Relaxed structures: P-421m BaS3(101) on P21/m Zn3Mo2O9(001)

1 cell of BaS3(101) on 1 of Zn3Mo2O9(001), with [010] along [010]; the film is strained by +3.2% and −3.9% in the plane and +0.2% along its normal. The learned potential PET-MAD placed the film on the substrate, for up to three pairs of terminations. DFT then relaxed up to 6 Å on each side of the interface, with the rest of the substrate held and the rest of the film rigid, and the same atoms of each slab alone.

The interface (12 Ba, 12 Mo, 54 O, 36 S and 18 Zn atoms), relaxed in r2SCAN+rVV10:
132
Lattice="7.0909 0 0 0 7.7214 0 0 0 56" pbc="T T F"
O 5.319 0.203 6.611
O 0.253 2.396 6.964
O 3.292 2.394 6.957
O 3.792 5.528 6.962
O 6.844 5.529 6.965
Zn 5.316 2.044 7.143
O 1.771 7.71 7.191
Zn 1.771 5.798 7.304
Mo 5.317 6.35 7.406
Mo 1.773 1.704 7.598
O 5.31 2.271 9.035
O 1.778 5.024 9.062
O 5.315 6.626 9.147
O 1.776 1.819 9.358
Mo 5.319 2.496 10.764
Mo 1.774 5.426 10.774
Zn 5.318 6.159 11.042
O 5.325 4.222 11.062
O 0.344 6.393 11.187
O 3.205 6.393 11.189
Zn 1.773 1.985 11.306
O 3.878 1.727 11.46
O 6.761 1.722 11.451
O 1.773 3.917 11.674
O 5.318 7.024 12.806
Zn 0 0.067 12.852
Zn 3.545 0.067 12.852
O 1.773 0.83 12.898
O 5.318 3.938 14.03
O 0.341 6.18 14.334
O 3.205 6.18 14.334
Zn 5.318 5.861 14.373
O 3.886 1.468 14.499
O 6.751 1.468 14.499
Zn 1.773 1.767 14.608
O 1.773 3.695 14.782
Mo 5.318 2.427 14.939
Mo 1.773 5.428 15.076
O 5.318 5.999 16.309
O 1.773 1.165 16.466
O 5.318 2.796 16.657
O 1.773 5.683 16.814
Mo 5.318 6.253 18.047
Mo 1.773 1.534 18.184
O 5.318 0.266 18.341
Zn 5.318 2.194 18.515
O 0.34 2.492 18.624
O 3.205 2.492 18.624
Zn 1.773 5.821 18.75
O 3.886 5.502 18.789
O 6.75 5.502 18.789
O 1.773 0.023 19.093
O 5.318 3.13 20.225
Zn 0 3.894 20.271
Zn 3.545 3.894 20.271
O 1.773 4.658 20.317
O 5.318 0.044 21.449
Zn 5.318 1.967 21.792
O 0.341 2.286 21.752
O 3.205 2.286 21.752
O 3.886 5.296 21.917
O 6.751 5.296 21.917
Zn 1.773 5.594 22.027
O 1.773 7.522 22.201
Mo 5.318 6.254 22.358
Mo 1.773 1.534 22.494
O 5.248 2.376 23.715
O 1.768 4.91 23.876
O 5.33 6.628 24.073
O 1.806 1.795 24.219
Mo 5.307 2.332 25.471
Mo 1.799 5.19 25.614
Zn 5.397 5.978 25.861
O 6.754 1.47 25.956
O 3.907 1.455 26.12
O 5.319 4.003 26.126
O 0.382 6.124 26.118
O 3.226 6.128 26.079
Zn 1.726 1.735 26.169
O 1.834 3.672 26.517
O 5.312 6.83 27.557
Zn 3.583 7.701 27.601
O 1.784 0.622 27.707
Zn 0.014 7.574 27.859
S 6.074 1.904 28.819
Ba 4.864 4.712 28.979
S 1.602 4.942 29.8
S 0.211 6.461 30.129
S 3.755 7.537 30.147
S 4.98 1.463 30.528
Ba 1.411 1.691 30.805
S 2.762 4.489 31.446
S 6.313 3.828 32.141
Ba 5.057 6.586 32.784
S 3.761 1.81 33.469
S 1.522 7.024 33.455
S 0.243 0.91 33.753
S 5.078 3.393 33.76
Ba 1.487 3.803 34.511
S 2.773 6.605 35.06
S 6.318 5.925 35.739
Ba 5.034 1.004 36.287
S 1.508 1.399 37.045
S 3.789 3.865 37.002
S 5.048 5.491 37.318
S 0.238 3.015 37.359
Ba 1.487 5.878 38.079
S 2.773 0.958 38.628
S 6.318 0.278 39.307
Ba 5.034 3.079 39.855
S 1.508 3.473 40.613
S 3.789 5.94 40.571
S 0.238 5.09 40.927
S 5.048 7.566 40.886
Ba 1.487 0.232 41.647
S 2.773 3.033 42.196
S 6.318 2.353 42.875
Ba 5.034 5.154 43.423
S 3.789 0.294 44.138
S 1.514 5.555 44.161
S 5.052 1.917 44.462
S 0.228 7.153 44.491
Ba 1.477 2.283 45.208
S 2.788 5.102 45.739
S 6.304 4.526 46.402
Ba 4.952 7.376 47.059
S 1.611 7.572 47.747
S 3.816 2.536 47.84
S 0.293 1.423 48.124
S 5.164 4.081 48.077
Ba 1.452 4.423 48.566
S 2.761 7.102 49.396

The strained slab of P-421m BaS3(101) alone (12 Ba and 36 S atoms), relaxed in r2SCAN+rVV10:
48
Lattice="7.0909 0 0 0 7.7214 0 0 0 34.56" pbc="T T F"
S 6.339 1.868 6.876
Ba 5.017 4.531 7.666
S 3.854 7.55 8.123
S 1.629 4.869 8.178
S 0.291 6.427 8.413
S 5.183 1.385 8.521
Ba 1.433 1.596 9.2
S 2.789 4.437 9.847
S 6.355 3.849 10.515
Ba 5.038 6.656 11.016
S 3.805 1.804 11.775
S 1.541 7.02 11.781
S 0.256 0.905 12.082
S 5.08 3.411 12.099
Ba 1.515 3.814 12.83
S 2.8 6.615 13.379
S 6.346 5.935 14.058
Ba 5.062 1.014 14.606
S 3.816 3.876 15.322
S 1.535 1.409 15.364
S 5.076 5.502 15.638
S 0.266 3.026 15.679
Ba 1.515 5.888 16.399
S 2.8 0.969 16.947
S 6.346 0.289 17.626
Ba 5.062 3.089 18.174
S 1.535 3.484 18.932
S 3.816 5.95 18.89
S 0.266 5.101 19.247
S 5.076 7.577 19.206
Ba 1.515 0.242 19.967
S 2.8 3.043 20.515
S 6.346 2.364 21.194
Ba 5.062 5.164 21.743
S 3.816 0.304 22.458
S 1.541 5.565 22.48
S 5.08 1.927 22.781
S 0.256 7.164 22.811
Ba 1.505 2.293 23.528
S 2.816 5.112 24.059
S 6.332 4.537 24.721
Ba 4.979 7.386 25.378
S 1.638 7.583 26.066
S 3.843 2.546 26.16
S 0.32 1.433 26.443
S 5.191 4.091 26.396
Ba 1.48 4.433 26.885
S 2.788 7.112 27.715

The interface (12 Ba, 12 Mo, 54 O, 36 S and 18 Zn atoms), relaxed in r2SCAN+rVV10:
132
Lattice="7.0909 0 0 0 7.7214 0 0 0 57.6" pbc="T T F"
O 5.316 3.381 7.243
O 1.771 4.559 7.319
Zn 3.543 3.959 7.4
Zn 7.089 3.959 7.401
O 5.312 0.161 8.369
Zn 5.316 2.074 8.673
O 0.332 2.291 8.673
O 3.212 2.291 8.674
O 3.875 5.458 8.885
O 6.758 5.463 8.88
Zn 1.77 5.648 8.921
O 1.772 7.57 9.076
Mo 5.315 6.405 9.312
Mo 1.772 1.564 9.414
O 5.317 2.199 10.64
O 1.774 5.049 10.801
O 5.317 6.798 11.023
O 1.771 1.802 11.149
Mo 5.318 2.426 12.375
Mo 1.773 5.428 12.511
O 5.318 4.16 12.668
Zn 5.318 6.088 12.842
O 0.34 6.386 12.952
O 3.205 6.386 12.952
O 3.886 1.674 13.117
O 6.75 1.674 13.117
Zn 1.773 1.994 13.077
O 1.773 3.917 13.42
Zn 0 0.067 14.598
Zn 3.545 0.067 14.598
O 1.773 0.83 14.645
O 5.318 7.024 14.552
O 5.318 3.938 15.777
Zn 5.318 5.861 16.119
O 0.341 6.18 16.08
O 3.205 6.18 16.08
O 3.886 1.468 16.245
O 6.751 1.468 16.245
Zn 1.773 1.767 16.354
O 1.773 3.695 16.528
Mo 5.318 2.427 16.685
Mo 1.773 5.428 16.822
O 5.318 5.999 18.056
O 1.773 1.165 18.212
O 5.318 2.796 18.403
O 1.773 5.683 18.56
Mo 5.318 6.253 19.793
Mo 1.773 1.534 19.93
O 5.318 0.266 20.087
Zn 5.318 2.194 20.261
O 0.34 2.492 20.37
O 3.205 2.492 20.37
O 3.886 5.502 20.535
O 6.75 5.502 20.535
Zn 1.773 5.821 20.496
O 1.773 0.023 20.839
O 5.318 3.13 21.971
Zn 0 3.894 22.017
Zn 3.545 3.894 22.017
O 1.773 4.658 22.063
O 5.318 0.044 23.195
Zn 5.337 1.975 23.549
O 0.365 2.269 23.527
O 3.221 2.252 23.497
O 6.714 5.296 23.611
O 3.863 5.3 23.691
Zn 1.753 5.574 23.773
O 1.774 7.493 23.946
Mo 5.306 6.254 24.088
Mo 1.797 1.503 24.253
O 5.373 2.299 25.467
O 1.591 4.837 25.565
O 5.36 6.633 25.807
O 1.854 1.705 25.994
Mo 5.425 2.351 27.223
Mo 1.684 5.2 27.284
Zn 5.298 6.047 27.628
O 3.156 6.081 27.663
O 6.87 1.56 27.846
O 5.369 4.054 27.808
O 0.295 6.124 27.845
O 3.973 1.628 27.901
Zn 1.815 1.689 27.966
O 1.849 3.691 28.239
S 5.239 7.055 29.703
Ba 3.789 4.085 30.055
S 2.248 1.161 30.328
S 3.52 7.279 30.806
S 0.13 3.622 30.912
S 5.894 2.109 31.351
Ba 0.185 6.989 31.973
S 1.424 4.145 32.461
S 4.949 4.882 33.119
Ba 3.641 2.057 33.643
S 0.152 1.657 34.412
S 2.414 6.879 34.425
S 5.952 0.057 34.731
S 3.706 5.28 34.727
Ba 0.124 4.859 35.463
S 1.409 2.058 36.012
S 4.955 2.738 36.691
Ba 3.671 7.659 37.239
S 2.425 4.797 37.955
S 0.145 7.264 37.997
S 3.685 3.171 38.27
S 5.966 5.647 38.312
Ba 0.124 2.784 39.031
S 1.409 7.704 39.58
S 4.955 0.663 40.259
Ba 3.671 5.584 40.807
S 2.425 2.723 41.523
S 0.145 5.189 41.565
S 3.685 1.096 41.839
S 5.966 3.572 41.88
Ba 0.124 0.71 42.599
S 1.409 5.629 43.148
S 4.955 6.309 43.827
Ba 3.671 3.509 44.375
S 2.425 0.648 45.091
S 0.15 3.108 45.113
S 5.956 1.509 45.443
S 3.689 6.746 45.414
Ba 0.114 6.38 46.161
S 1.425 3.561 46.691
S 4.941 4.136 47.354
Ba 3.589 1.287 48.011
S 0.247 1.09 48.699
S 2.452 6.127 48.793
S 3.8 4.582 49.029
S 6.02 7.24 49.076
Ba 0.089 4.24 49.518
S 1.398 1.561 50.348

The interface (12 Ba, 12 Mo, 54 O, 36 S and 18 Zn atoms), relaxed in r2SCAN+rVV10:
132
Lattice="7.0909 0 0 0 7.7214 0 0 0 57.6" pbc="T T F"
O 5.31 1.805 6.92
O 1.774 5.267 6.858
O 5.32 4.227 8.362
Mo 5.317 2.444 8.477
Mo 1.773 5.644 8.496
O 0.24 6.542 8.902
O 3.308 6.542 8.903
Zn 5.317 5.953 9.072
O 3.802 1.856 9.3
O 6.835 1.854 9.293
O 1.773 4.128 9.434
Zn 1.772 2.271 9.538
Zn 3.556 0.105 10.604
Zn 7.076 0.112 10.602
O 5.318 7.033 10.668
O 1.774 0.823 10.797
O 5.316 3.938 11.865
Zn 5.317 5.869 12.232
O 0.345 6.164 12.172
O 3.201 6.163 12.171
O 3.889 1.473 12.357
O 6.748 1.477 12.353
Zn 1.773 1.754 12.497
O 1.773 3.695 12.63
Mo 5.318 2.427 12.787
Mo 1.773 5.428 12.924
O 5.318 5.999 14.158
O 1.773 1.165 14.314
O 5.318 2.796 14.505
O 1.773 5.683 14.662
Mo 5.318 6.253 15.895
Mo 1.773 1.534 16.032
O 5.318 0.266 16.189
Zn 5.318 2.194 16.363
O 0.34 2.492 16.472
O 3.205 2.492 16.472
O 3.886 5.502 16.637
O 6.75 5.502 16.637
Zn 1.773 5.821 16.598
O 1.773 0.023 16.941
O 5.318 3.13 18.073
Zn 0 3.894 18.119
Zn 3.545 3.894 18.119
O 1.773 4.658 18.165
O 5.318 0.044 19.297
Zn 5.318 1.967 19.64
O 0.341 2.286 19.6
O 3.205 2.286 19.6
O 3.886 5.296 19.765
O 6.751 5.296 19.765
Zn 1.773 5.594 19.875
O 1.773 7.522 20.049
Mo 5.318 6.254 20.206
Mo 1.773 1.534 20.343
O 5.318 2.105 21.576
O 1.773 4.992 21.733
O 5.318 6.623 21.924
O 1.773 1.789 22.08
Mo 5.318 2.359 23.314
Mo 1.773 5.361 23.451
O 5.333 4.094 23.578
Zn 5.327 6.019 23.818
O 0.349 6.319 23.907
O 3.206 6.309 23.89
Zn 1.757 1.928 23.98
O 3.881 1.629 24.059
O 6.746 1.61 24.054
O 1.769 3.852 24.379
Zn 3.563 0.035 25.541
O 1.779 0.755 25.536
O 5.314 6.976 25.527
Zn 7.08 0.014 25.589
O 5.286 4.067 26.571
O 6.869 1.609 27.031
Zn 1.818 1.987 27.01
O 3.856 1.571 27.095
O 3.139 6.223 27.084
Zn 5.215 5.953 27.248
O 0.271 6.161 27.164
Mo 5.359 2.519 27.42
O 1.873 3.704 27.767
Mo 1.741 5.479 27.897
O 5.428 2.98 29.065
S 5.54 6.826 29.443
O 1.831 5.808 29.597
S 2.853 1.018 30.795
Ba 3.9 4.095 30.764
S 4.236 7.245 31.048
S 0.463 3.504 31.331
S 6.287 1.949 31.767
Ba 0.525 6.858 32.047
S 1.7 4.043 32.927
S 5.314 4.75 33.52
Ba 4.011 1.929 34.076
S 2.76 6.773 34.713
S 0.531 1.54 34.75
S 6.34 7.649 35.033
S 4.038 5.186 35.095
Ba 0.472 4.757 35.831
S 1.757 1.955 36.38
S 5.303 2.635 37.059
Ba 4.019 7.556 37.607
S 2.773 4.695 38.323
S 0.493 7.162 38.365
S 4.033 3.069 38.638
S 6.313 5.545 38.68
Ba 0.472 2.682 39.399
S 1.757 7.602 39.948
S 5.303 0.56 40.627
Ba 4.019 5.481 41.175
S 2.773 2.62 41.891
S 0.493 5.087 41.933
S 4.033 0.994 42.206
S 6.313 3.47 42.248
Ba 0.472 0.607 42.967
S 1.757 5.527 43.516
S 5.303 6.207 44.195
Ba 4.019 3.406 44.743
S 2.773 0.545 45.459
S 0.498 3.005 45.481
S 6.304 1.407 45.811
S 4.037 6.644 45.782
Ba 0.462 6.278 46.528
S 1.773 3.458 47.059
S 5.289 4.034 47.722
Ba 3.937 1.185 48.379
S 0.595 0.988 49.067
S 2.8 6.025 49.16
S 4.148 4.48 49.397
S 6.368 7.138 49.444
Ba 0.437 4.137 49.886
S 1.745 1.458 50.716
